Relaxed crystal structures

Th4GeAs3 (Pm-3m), relaxed in r2SCAN:
{"group": "Pm-3m", "cell": {"a": 6.033}, "sites": [["Th", "1a", 0, 0, 0], ["Th", "3c", 0, 0.5, 0.5], ["Ge", "1b", 0.5, 0.5, 0.5], ["As", "3d", 0.5, 0, 0]]}

Co4Al3Ge (Pmmm), relaxed in r2SCAN:
{"group": "Pmmm", "cell": {"a": 2.887, "b": 3.994, "c": 7.982}, "sites": [["Co", "1a", 0, 0, 0], ["Co", "1c", 0, 0, 0.5], ["Co", "2r", 0, 0.5, 0.2565], ["Al", "1f", 0.5, 0.5, 0], ["Al", "2s", 0.5, 0, 0.2448], ["Ge", "1h", 0.5, 0.5, 0.5]]}

Sr4Zn3Ge (Pmm2), relaxed in r2SCAN:
{"group": "Pmm2", "cell": {"a": 4.448, "b": 4.677, "c": 11.867}, "sites": [["Sr", "1a", 0, 0, 0], ["Sr", "1b", 0, 0.5, 0.4951], ["Sr", "1c", 0.5, 0, 0.2702], ["Sr", "1d", 0.5, 0.5, 0.7896], ["Zn", "1a", 0, 0, 0.6954], ["Zn", "1b", 0, 0.5, 0.1929], ["Zn", "1c", 0.5, 0, 0.591], ["Ge", "1d", 0.5, 0.5, 0.0696]]}

La4GeTe3 (Cmmm), relaxed in r2SCAN:
{"group": "Cmmm", "cell": {"a": 9.197, "b": 12.916, "c": 4.534}, "sites": [["La", "4g", 0.2713, 0, 0], ["La", "4j", 0, 0.2627, 0.5], ["Ge", "2c", 0.5, 0, 0.5], ["Te", "2d", 0, 0, 0.5], ["Te", "4e", 0.25, 0.25, 0]]}

Th4GeSb3 (P2/c), relaxed in r2SCAN:
{"group": "P2/c", "cell": {"a": 7.754, "b": 8.924, "c": 7.709, "beta": 109.47}, "sites": [["Th", "4g", 0.2304, 0.1159, 0.0005], ["Th", "4g", 0.2409, 0.3632, 0.4893], ["Ge", "2e", 0, 0.1248, 0.25], ["Sb", "2e", 0, 0.6235, 0.25], ["Sb", "2f", 0.5, 0.3764, 0.25], ["Sb", "2f", 0.5, 0.8757, 0.25]]}
